Relaxed structures: Pnma CuSbS2(001) on C2/m As2Te3(001)

4 cells of CuSbS2(001) on 3 of As2Te3(001), with [120] along [1-30]; the film is strained by −0.2% and −2.8% in the plane and +1.7% along its normal. The learned potential PET-MAD placed the film on the substrate, for up to three pairs of terminations. DFT then relaxed up to 6 Å on each side of the interface, with the rest of the substrate held and the rest of the film rigid, and the same atoms of each slab alone.

The interface (36 As, 32 Cu, 64 S, 32 Sb and 54 Te atoms), relaxed in r2SCAN+rVV10:
218
Lattice="-6.0325 -7.3267 0 6.0325 -7.3267 0 0 0 71.68" pbc="T T F"
As -1.996 -7.676 6.785
As 2.025 -7.676 6.785
As 0.014 -0.349 6.785
Te 0.003 -12.551 7.632
Te -2.008 -5.224 7.632
Te 2.014 -5.224 7.632
Te -4.007 -8.746 8.222
Te 0.014 -8.746 8.222
Te 4.036 -8.746 8.222
As -4.025 -6.027 9.601
As -0.003 -6.027 9.601
As 4.018 -6.027 9.601
Te -2.01 -10.848 10.698
Te 2.012 -10.848 10.698
Te 0.001 -3.521 10.698
Te -0.002 -14.357 11.354
Te -2.012 -7.03 11.354
Te 2.009 -7.03 11.354
As 0 -11.829 12.45
As -2.011 -4.503 12.45
As 2.011 -4.503 12.45
Te -4.022 -9.211 13.91
Te 0 -9.211 13.91
Te 4.022 -9.211 13.91
Te -4.022 -5.407 14.382
Te 0 -5.407 14.382
Te 4.022 -5.407 14.382
As -2.011 -10.3 15.408
As 2.011 -10.3 15.408
As 0 -2.974 15.408
As 0 -14.109 16.662
As -2.011 -6.782 16.662
As 2.011 -6.782 16.662
Te 0 -11.675 17.688
Te -2.011 -4.349 17.688
Te 2.011 -4.349 17.688
Te -4.022 -7.872 18.16
Te 0 -7.872 18.16
Te 4.022 -7.872 18.16
As -4.022 -5.253 19.619
As 0 -5.253 19.619
As 4.022 -5.253 19.619
Te -2.011 -10.048 20.705
Te 2.011 -10.048 20.705
Te 0 -2.721 20.705
Te 0 -13.552 21.355
Te -2.011 -6.225 21.355
Te 2.011 -6.225 21.355
As 0 -11.02 22.44
As -2.011 -3.693 22.44
As 2.011 -3.693 22.44
Te -4.022 -8.401 23.9
Te 0 -8.401 23.9
Te 4.022 -8.401 23.9
Te -2.011 -11.924 24.371
Te 2.011 -11.924 24.371
Te 0 -4.597 24.371
As -2.011 -9.491 25.398
As 2.011 -9.491 25.398
As 0 -2.164 25.398
As 0 -13.299 26.652
As -2.011 -5.972 26.652
As 2.011 -5.972 26.652
Te 0 -10.866 27.678
Te -2.011 -3.539 27.678
Te 2.011 -3.539 27.678
Te -4.022 -7.062 28.149
Te 0 -7.062 28.149
Te 4.022 -7.062 28.149
As -2.011 -11.77 29.609
As 2.011 -11.77 29.609
As 0 -4.443 29.609
Te -1.994 -9.267 30.719
Te 2.003 -9.269 30.74
Te -0.016 -1.935 30.698
Te 0.003 -12.773 31.341
Te -2.012 -5.437 31.338
Te 2.01 -5.427 31.342
As -2.034 -2.946 32.449
As 2.026 -2.931 32.431
As 0.011 -10.309 32.507
Te -3.986 -7.525 33.692
Te 3.997 -7.547 33.697
Te -0.004 -7.583 33.803
Te -2.043 -11.095 34.424
Te 0.021 -3.771 34.399
Te 2.014 -11.081 34.454
As 0.018 -1.243 35.108
As -2.055 -8.621 35.256
As 2.039 -8.616 35.294
Sb -0.416 -13.609 37.626
Sb -0.439 -6.28 37.661
Sb -0.347 -9.967 37.762
Sb -0.539 -2.657 37.752
S -4.101 -6.321 37.957
S 1.92 -6.292 37.975
S 1.848 -2.64 38.005
S 1.973 -9.981 38.278
Cu -3.441 -8.153 39.148
Cu 2.597 -4.453 39.146
Cu 2.627 -8.035 39.227
Cu -3.395 -4.592 39.233
S -1.18 -11.801 39.297
S -1.177 -8.12 39.291
S 4.884 -8.055 39.308
S -1.149 -4.543 39.37
S -4.109 -8.16 41.339
S 1.932 -4.492 41.339
Cu -0.384 -11.793 41.406
S 1.892 -11.837 41.369
Cu -0.377 -8.127 41.401
S 1.898 -8.144 41.366
Cu -0.345 -0.797 41.425
Cu -0.331 -4.469 41.462
S -1.112 -9.96 42.578
S -1.112 -6.296 42.578
S 4.92 -6.296 42.578
S -1.112 -2.633 42.578
Sb -3.527 -10.008 43.042
Sb 2.506 -10.008 43.042
Sb -3.527 -6.345 43.042
Sb 2.506 -6.345 43.042
Sb -0.168 -11.709 44.916
Sb -0.168 -8.046 44.916
Sb -0.168 -4.383 44.916
Sb -0.168 -0.719 44.916
S -2.578 -8.098 45.386
S 3.454 -8.098 45.386
S -2.578 -4.435 45.386
S 3.454 -4.435 45.386
Cu -3.342 -9.933 46.521
Cu 2.691 -9.933 46.521
Cu -3.342 -6.269 46.521
Cu 2.691 -6.269 46.521
S 0.424 -13.566 46.616
S 0.424 -9.903 46.616
S 0.424 -6.24 46.616
S 0.424 -2.576 46.616
S -2.594 -9.905 48.673
S 3.438 -9.905 48.673
S -2.594 -6.242 48.673
S 3.438 -6.242 48.673
Cu -0.327 -13.597 48.765
Cu -0.327 -9.933 48.765
Cu -0.327 -6.27 48.765
Cu -0.327 -2.607 48.765
S 0.434 -11.765 49.904
S 0.434 -8.101 49.904
S 0.434 -4.438 49.904
S 0.434 -0.775 49.904
Sb -3.187 -8.046 50.368
Sb 2.846 -8.046 50.368
Sb -3.187 -4.383 50.368
Sb 2.846 -4.383 50.368
Sb -0.509 -13.671 52.251
Sb -0.509 -10.007 52.251
Sb -0.509 -6.344 52.251
Sb -0.509 -2.681 52.251
S 1.904 -9.961 52.711
S -4.128 -6.297 52.711
S 1.904 -6.297 52.711
S 1.904 -2.634 52.711
S -1.102 -11.813 53.948
Cu -3.369 -8.125 53.851
S -1.101 -8.149 53.948
Cu 2.663 -8.125 53.851
S 4.931 -8.149 53.948
Cu -3.369 -4.462 53.851
S -1.101 -4.486 53.948
Cu 2.663 -4.462 53.851
S 1.916 -11.811 55.999
S -4.117 -8.147 55.999
S 1.916 -8.147 55.999
S 1.916 -4.484 55.999
Cu -0.356 -11.792 56.096
Cu -0.356 -8.129 56.096
Cu -0.356 -4.466 56.096
Cu -0.356 -0.802 56.096
S -1.112 -9.96 57.234
S -1.112 -6.296 57.234
S 4.92 -6.296 57.234
S -1.112 -2.633 57.234
Sb -3.527 -10.008 57.697
Sb 2.506 -10.008 57.697
Sb -3.527 -6.345 57.697
Sb 2.506 -6.345 57.697
Sb -0.168 -11.709 59.572
Sb -0.168 -8.046 59.572
Sb -0.168 -4.383 59.572
Sb -0.168 -0.719 59.572
S -2.578 -8.098 60.041
S 3.454 -8.098 60.041
S -2.578 -4.435 60.041
S 3.454 -4.435 60.041
Cu -3.339 -9.934 61.155
Cu 2.693 -9.933 61.155
Cu -3.339 -6.27 61.155
Cu 2.693 -6.27 61.155
S 0.422 -13.56 61.257
S 0.422 -9.896 61.257
S 0.422 -6.233 61.257
S 0.422 -2.57 61.257
S -2.564 -9.921 63.277
S 3.469 -9.921 63.277
S -2.564 -6.258 63.277
S 3.469 -6.257 63.277
Cu -0.309 -13.58 63.416
Cu -0.309 -9.917 63.416
Cu -0.309 -6.254 63.416
Cu -0.309 -2.591 63.416
S 0.408 -11.75 64.552
S 0.408 -8.087 64.552
S 0.408 -4.423 64.552
S 0.408 -0.76 64.552
Sb -3.289 -8.093 64.898
Sb 2.744 -8.093 64.898
Sb -3.289 -4.429 64.898
Sb 2.743 -4.429 64.898

The strained slab of Pnma CuSbS2(001) alone (32 Cu, 64 S and 32 Sb atoms), relaxed in r2SCAN+rVV10:
128
Lattice="-6.0325 -7.3267 0 6.0325 -7.3267 0 0 0 40.32" pbc="T T F"
Sb -0.42 -13.648 6.56
Sb -0.42 -9.984 6.56
Sb -0.42 -6.321 6.56
Sb -0.42 -2.658 6.561
S 1.915 -9.991 6.911
S -4.118 -6.327 6.91
S 1.915 -6.327 6.91
S 1.915 -2.664 6.911
Cu -3.424 -8.158 8.057
Cu 2.608 -8.158 8.057
Cu -3.424 -4.495 8.057
Cu 2.608 -4.495 8.057
S -1.171 -11.816 8.159
S -1.171 -8.152 8.159
S 4.862 -8.152 8.159
S -1.17 -4.489 8.159
S 1.9 -11.848 10.208
S -4.133 -8.184 10.208
S 1.9 -8.184 10.208
S 1.9 -4.521 10.208
Cu -0.371 -11.817 10.273
Cu -0.371 -8.154 10.273
Cu -0.371 -4.49 10.273
Cu -0.371 -0.827 10.273
S -1.127 -9.986 11.43
S -1.127 -6.323 11.43
S 4.905 -6.323 11.43
S -1.127 -2.66 11.43
Sb -3.542 -10.035 11.894
Sb 2.491 -10.035 11.894
Sb -3.542 -6.372 11.894
Sb 2.491 -6.372 11.894
Sb -0.183 -11.736 13.768
Sb -0.183 -8.073 13.768
Sb -0.183 -4.41 13.768
Sb -0.183 -0.746 13.768
S -2.593 -8.125 14.238
S 3.439 -8.125 14.238
S -2.593 -4.461 14.238
S 3.439 -4.461 14.238
Cu -3.357 -9.96 15.373
Cu 2.676 -9.959 15.373
Cu -3.357 -6.296 15.373
Cu 2.676 -6.296 15.373
S 0.409 -13.593 15.469
S 0.409 -9.93 15.469
S 0.409 -6.266 15.469
S 0.409 -2.603 15.469
S -2.609 -9.932 17.525
S 3.423 -9.932 17.525
S -2.609 -6.268 17.525
S 3.423 -6.268 17.525
Cu -0.341 -13.623 17.617
Cu -0.342 -9.96 17.617
Cu -0.342 -6.297 17.617
Cu -0.342 -2.633 17.617
S 0.419 -11.791 18.756
S 0.419 -8.128 18.756
S 0.419 -4.465 18.756
S 0.419 -0.801 18.756
Sb -3.202 -8.073 19.22
Sb 2.831 -8.073 19.22
Sb -3.202 -4.409 19.22
Sb 2.831 -4.409 19.22
Sb -0.523 -13.697 21.103
Sb -0.523 -10.034 21.103
Sb -0.523 -6.371 21.103
Sb -0.523 -2.708 21.103
S 1.889 -9.987 21.563
S -4.143 -6.324 21.563
S 1.889 -6.324 21.563
S 1.889 -2.661 21.563
Cu -3.384 -8.152 22.703
Cu 2.648 -8.152 22.703
Cu -3.384 -4.489 22.703
Cu 2.648 -4.489 22.703
S -1.116 -11.839 22.8
S -1.116 -8.176 22.8
S 4.916 -8.176 22.8
S -1.116 -4.513 22.8
Cu -0.371 -11.819 24.948
S 1.901 -11.837 24.851
S -4.132 -8.174 24.851
Cu -0.371 -8.156 24.948
S 1.901 -8.174 24.851
Cu -0.371 -4.492 24.948
S 1.901 -4.511 24.851
Cu -0.371 -0.829 24.948
S -1.127 -9.986 26.086
S -1.127 -6.323 26.086
S 4.905 -6.323 26.086
S -1.127 -2.66 26.086
Sb -3.542 -10.035 26.549
Sb 2.491 -10.035 26.549
Sb -3.542 -6.372 26.549
Sb 2.491 -6.372 26.549
Sb -0.183 -11.736 28.424
Sb -0.183 -8.073 28.424
Sb -0.183 -4.41 28.424
Sb -0.183 -0.746 28.424
S -2.593 -8.125 28.893
S 3.439 -8.125 28.893
S -2.593 -4.461 28.893
S 3.439 -4.461 28.893
Cu -3.354 -9.96 30.008
Cu 2.678 -9.96 30.008
Cu -3.354 -6.297 30.008
Cu 2.678 -6.297 30.008
S 0.407 -13.586 30.109
S 0.407 -9.923 30.109
S 0.407 -6.26 30.109
S 0.407 -2.596 30.109
S -2.579 -9.948 32.129
S 3.454 -9.948 32.129
S -2.579 -6.284 32.129
S 3.454 -6.284 32.129
Cu -0.324 -13.607 32.268
Cu -0.324 -9.944 32.268
Cu -0.324 -6.28 32.268
Cu -0.324 -2.617 32.268
S 0.393 -11.777 33.404
S 0.393 -8.113 33.404
S 0.393 -4.45 33.404
S 0.393 -0.787 33.404
Sb -3.304 -8.119 33.75
Sb 2.729 -8.119 33.75
Sb -3.304 -4.456 33.75
Sb 2.729 -4.456 33.75

The interface (36 As, 32 Cu, 64 S, 32 Sb and 54 Te atoms), relaxed in r2SCAN+rVV10:
218
Lattice="-6.0325 -7.3267 0 6.0325 -7.3267 0 0 0 71.68" pbc="T T F"
As -1.996 -7.676 6.764
As 2.025 -7.676 6.764
As 0.014 -0.349 6.764
Te 0.003 -12.551 7.611
Te -2.008 -5.224 7.611
Te 2.014 -5.224 7.611
Te -4.007 -8.746 8.201
Te 0.014 -8.746 8.201
Te 4.036 -8.746 8.201
As -4.025 -6.027 9.58
As -0.003 -6.027 9.58
As 4.018 -6.027 9.58
Te -2.01 -10.848 10.677
Te 2.012 -10.848 10.677
Te 0.001 -3.521 10.677
Te -0.002 -14.357 11.333
Te -2.012 -7.03 11.333
Te 2.009 -7.03 11.333
As 0 -11.829 12.429
As -2.011 -4.503 12.429
As 2.011 -4.503 12.429
Te -4.022 -9.211 13.889
Te 0 -9.211 13.889
Te 4.022 -9.211 13.889
Te -4.022 -5.407 14.361
Te 0 -5.407 14.361
Te 4.022 -5.407 14.361
As -2.011 -10.3 15.387
As 2.011 -10.3 15.387
As 0 -2.974 15.387
As 0 -14.109 16.641
As -2.011 -6.782 16.641
As 2.011 -6.782 16.641
Te 0 -11.675 17.667
Te -2.011 -4.349 17.667
Te 2.011 -4.349 17.667
Te -4.022 -7.872 18.139
Te 0 -7.872 18.139
Te 4.022 -7.872 18.139
As -4.022 -5.253 19.598
As 0 -5.253 19.598
As 4.022 -5.253 19.598
Te -2.011 -10.048 20.684
Te 2.011 -10.048 20.684
Te 0 -2.721 20.684
Te 0 -13.552 21.334
Te -2.011 -6.225 21.334
Te 2.011 -6.225 21.334
As 0 -11.02 22.419
As -2.011 -3.693 22.419
As 2.011 -3.693 22.419
Te -4.022 -8.401 23.879
Te 0 -8.401 23.879
Te 4.022 -8.401 23.879
Te -2.011 -11.924 24.35
Te 2.011 -11.924 24.35
Te 0 -4.597 24.35
As -2.011 -9.491 25.377
As 2.011 -9.491 25.377
As 0 -2.164 25.377
As 0 -13.299 26.631
As -2.011 -5.972 26.631
As 2.011 -5.972 26.631
Te 0 -10.866 27.657
Te -2.011 -3.539 27.657
Te 2.011 -3.539 27.657
Te -4.022 -7.062 28.128
Te 0 -7.062 28.128
Te 4.022 -7.062 28.128
As -2.011 -11.77 29.588
As 2.011 -11.77 29.588
As 0 -4.443 29.588
Te -2.018 -9.274 30.731
Te 1.972 -9.256 30.672
Te 0.046 -1.939 30.681
Te 0.056 -12.753 31.319
Te -2.033 -5.452 31.295
Te 1.97 -5.424 31.335
As -2.034 -2.946 32.369
As 0.008 -10.283 32.457
As 1.994 -2.965 32.485
Te 4.013 -7.511 33.34
Te -0.085 -7.579 33.843
Te -4.005 -7.601 34.045
Te -1.997 -11.247 34.4
Te 2.067 -10.961 34.406
Te -0.072 -3.757 34.362
As 2.166 -8.443 35.084
As -0.29 -1.274 35.093
As -1.951 -8.846 35.355
Cu -0.926 -1.737 37.443
S 1.136 -12.988 37.498
S 1.163 -5.601 37.512
S 0.945 -9.25 37.59
Cu -1.291 -9.113 37.642
S 1.324 -1.94 37.643
Cu -0.996 -12.873 38.117
Cu -0.985 -5.528 38.103
S -1.942 -3.582 38.343
S -1.931 -10.993 38.748
S 4.097 -7.462 38.678
S -1.935 -7.361 38.904
Sb 1.769 -11.119 39.087
Sb 1.694 -7.413 39.188
Sb -4.362 -7.395 39.299
Sb 1.707 -3.813 39.268
Sb -0.952 -12.878 41.229
Sb -0.977 -9.225 41.155
Sb -0.961 -5.56 41.235
Sb -0.998 -1.896 41.178
S 2.658 -9.252 41.63
S -3.369 -9.248 41.639
S -3.355 -5.567 41.654
S 2.686 -5.589 41.653
Cu 1.926 -11.083 42.78
Cu -4.106 -7.419 42.78
Cu 1.926 -7.419 42.78
Cu 1.926 -3.756 42.78
S -0.341 -11.053 42.875
S -0.341 -7.389 42.875
S 5.692 -7.389 42.875
S -0.341 -3.726 42.875
S 2.674 -11.055 44.931
S -3.359 -7.391 44.931
S 2.673 -7.391 44.931
S 2.673 -3.728 44.931
Cu -1.091 -11.083 45.023
Cu -1.091 -7.42 45.023
Cu 4.941 -7.42 45.023
Cu -1.091 -3.757 45.023
S -0.33 -12.915 46.163
S -0.33 -9.251 46.163
S -0.33 -5.588 46.163
S -0.33 -1.925 46.163
Sb -3.951 -9.196 46.627
Sb 2.081 -9.196 46.627
Sb -3.951 -5.532 46.627
Sb 2.081 -5.532 46.627
Sb -1.273 -11.157 48.509
Sb -1.273 -7.494 48.509
Sb 4.759 -7.494 48.509
Sb -1.273 -3.831 48.509
S 1.14 -11.111 48.97
S -4.893 -7.447 48.97
S 1.14 -7.447 48.97
S 1.14 -3.784 48.97
Cu -4.134 -9.275 50.11
Cu 1.898 -9.275 50.11
Cu -4.134 -5.612 50.11
Cu 1.898 -5.612 50.11
S -1.866 -9.299 50.206
S 4.166 -9.299 50.206
S -1.866 -5.636 50.206
S 4.166 -5.636 50.206
S 1.151 -12.96 52.257
S 1.151 -9.297 52.257
S 1.151 -5.634 52.257
S 1.151 -1.97 52.257
Cu -1.12 -12.942 52.355
Cu -1.12 -9.279 52.355
Cu -1.12 -5.615 52.355
Cu -1.12 -1.952 52.355
S -1.877 -11.11 53.492
S -1.877 -7.446 53.492
S 4.156 -7.446 53.492
S -1.877 -3.783 53.492
Sb 1.741 -11.158 53.956
Sb -4.291 -7.495 53.956
Sb 1.741 -7.495 53.956
Sb 1.741 -3.832 53.956
Sb -0.932 -12.859 55.831
Sb -0.932 -9.196 55.831
Sb -0.932 -5.533 55.831
Sb -0.932 -1.869 55.831
S -3.343 -9.248 56.3
S 2.69 -9.248 56.3
S -3.343 -5.585 56.3
S 2.69 -5.585 56.3
Cu 1.926 -11.083 57.435
Cu -4.106 -7.419 57.435
Cu 1.926 -7.419 57.435
Cu 1.926 -3.756 57.435
S -0.341 -11.053 57.531
S -0.341 -7.389 57.531
S 5.692 -7.389 57.531
S -0.341 -3.726 57.531
S 2.674 -11.055 59.587
S -3.359 -7.391 59.587
S 2.673 -7.391 59.587
S 2.673 -3.728 59.587
Cu -1.091 -11.083 59.679
Cu -1.091 -7.42 59.679
Cu 4.941 -7.42 59.679
Cu -1.091 -3.757 59.679
S -0.36 -12.912 60.807
S -0.36 -9.248 60.807
S -0.36 -5.585 60.807
S -0.36 -1.922 60.807
Sb -3.999 -9.221 61.24
Sb 2.034 -9.221 61.24
Sb -3.999 -5.558 61.24
Sb 2.034 -5.557 61.24
Sb -1.389 -11.069 63.278
Sb -1.389 -7.406 63.278
Sb 4.644 -7.406 63.278
Sb -1.389 -3.743 63.278
S 1.002 -11.088 63.763
S -5.03 -7.424 63.763
S 1.002 -7.424 63.763
S 1.002 -3.761 63.763
Cu -3.998 -9.257 64.34
Cu 2.034 -9.257 64.34
Cu -3.998 -5.594 64.34
Cu 2.034 -5.594 64.34
S -1.902 -9.24 64.972
S 4.13 -9.24 64.972
S -1.902 -5.576 64.972
S 4.13 -5.576 64.972

The strained slab of Pnma CuSbS2(001) alone (32 Cu, 64 S and 32 Sb atoms), relaxed in r2SCAN+rVV10:
128
Lattice="-6.0325 -7.3267 0 6.0325 -7.3267 0 0 0 40.96" pbc="T T F"
S 1.203 -12.896 6.714
S 1.203 -9.233 6.714
S 1.203 -5.57 6.714
S 1.203 -1.906 6.714
Cu -0.915 -12.906 7.306
Cu -0.915 -9.243 7.306
Cu -0.915 -5.579 7.306
Cu -0.915 -1.916 7.306
S -1.922 -11.072 7.938
S -1.922 -7.409 7.938
S 4.111 -7.409 7.938
S -1.922 -3.745 7.938
Sb 1.715 -11.064 8.391
Sb -4.318 -7.401 8.391
Sb 1.715 -7.401 8.391
Sb 1.715 -3.737 8.391
Sb -0.954 -12.879 10.465
Sb -0.955 -9.216 10.465
Sb -0.955 -5.553 10.465
Sb -0.954 -1.889 10.465
S -3.348 -9.24 10.878
S 2.685 -9.24 10.878
S -3.348 -5.577 10.878
S 2.685 -5.577 10.878
Cu 1.961 -11.078 12.03
Cu -4.071 -7.414 12.03
Cu 1.961 -7.414 12.03
Cu 1.961 -3.751 12.03
S -0.305 -11.048 12.125
S -0.305 -7.384 12.125
S 5.727 -7.384 12.125
S -0.306 -3.721 12.125
S 2.709 -11.05 14.181
S -3.324 -7.386 14.181
S 2.709 -7.386 14.181
S 2.709 -3.723 14.181
Cu -1.056 -11.078 14.273
Cu -1.056 -7.415 14.273
Cu 4.977 -7.415 14.273
Cu -1.056 -3.752 14.273
S -0.295 -12.91 15.413
S -0.295 -9.246 15.413
S -0.295 -5.583 15.413
S -0.295 -1.92 15.413
Sb -3.916 -9.191 15.877
Sb 2.116 -9.191 15.877
Sb -3.916 -5.527 15.877
Sb 2.116 -5.527 15.877
Sb -1.238 -11.152 17.759
Sb -1.238 -7.489 17.759
Sb 4.794 -7.489 17.759
Sb -1.238 -3.826 17.759
S 1.175 -11.105 18.22
S -4.858 -7.442 18.22
S 1.175 -7.442 18.22
S 1.175 -3.779 18.22
Cu -4.099 -9.27 19.36
Cu 1.934 -9.27 19.36
Cu -4.099 -5.607 19.36
Cu 1.934 -5.607 19.36
S -1.831 -9.294 19.456
S 4.202 -9.294 19.456
S -1.831 -5.631 19.456
S 4.202 -5.631 19.456
S 1.186 -12.955 21.507
S 1.186 -9.292 21.507
S 1.186 -5.629 21.507
S 1.186 -1.965 21.507
Cu -1.085 -12.937 21.605
Cu -1.085 -9.274 21.605
Cu -1.085 -5.61 21.605
Cu -1.085 -1.947 21.605
S -1.841 -11.104 22.742
S -1.841 -7.441 22.742
S 4.191 -7.441 22.742
S -1.841 -3.778 22.742
Sb 1.776 -11.153 23.206
Sb -4.256 -7.49 23.206
Sb 1.776 -7.49 23.206
Sb 1.776 -3.827 23.206
Sb -0.897 -12.854 25.08
Sb -0.897 -9.191 25.08
Sb -0.897 -5.528 25.08
Sb -0.897 -1.864 25.08
S -3.308 -9.243 25.55
S 2.725 -9.243 25.55
S -3.308 -5.58 25.55
S 2.725 -5.58 25.55
Cu 1.961 -11.078 26.685
Cu -4.071 -7.414 26.685
Cu 1.961 -7.414 26.685
Cu 1.961 -3.751 26.685
S -0.305 -11.048 26.78
S -0.305 -7.384 26.78
S 5.727 -7.384 26.78
S -0.306 -3.721 26.78
S 2.709 -11.05 28.837
S -3.324 -7.386 28.837
S 2.709 -7.386 28.837
S 2.709 -3.723 28.837
Cu -1.056 -11.078 28.929
Cu -1.056 -7.415 28.929
Cu 4.977 -7.415 28.929
Cu -1.056 -3.752 28.929
S -0.325 -12.906 30.057
S -0.325 -9.243 30.057
S -0.325 -5.58 30.057
S -0.325 -1.916 30.057
Sb -3.964 -9.216 30.49
Sb 2.069 -9.216 30.49
Sb -3.964 -5.552 30.49
Sb 2.069 -5.552 30.49
Sb -1.353 -11.064 32.528
Sb -1.353 -7.401 32.528
Sb 4.679 -7.401 32.528
Sb -1.353 -3.738 32.528
S 1.037 -11.083 33.012
S -4.995 -7.419 33.012
S 1.037 -7.419 33.012
S 1.037 -3.756 33.012
Cu -3.963 -9.252 33.589
Cu 2.069 -9.252 33.589
Cu -3.963 -5.589 33.589
Cu 2.069 -5.589 33.589
S -1.867 -9.234 34.222
S 4.166 -9.234 34.222
S -1.867 -5.571 34.222
S 4.166 -5.571 34.222
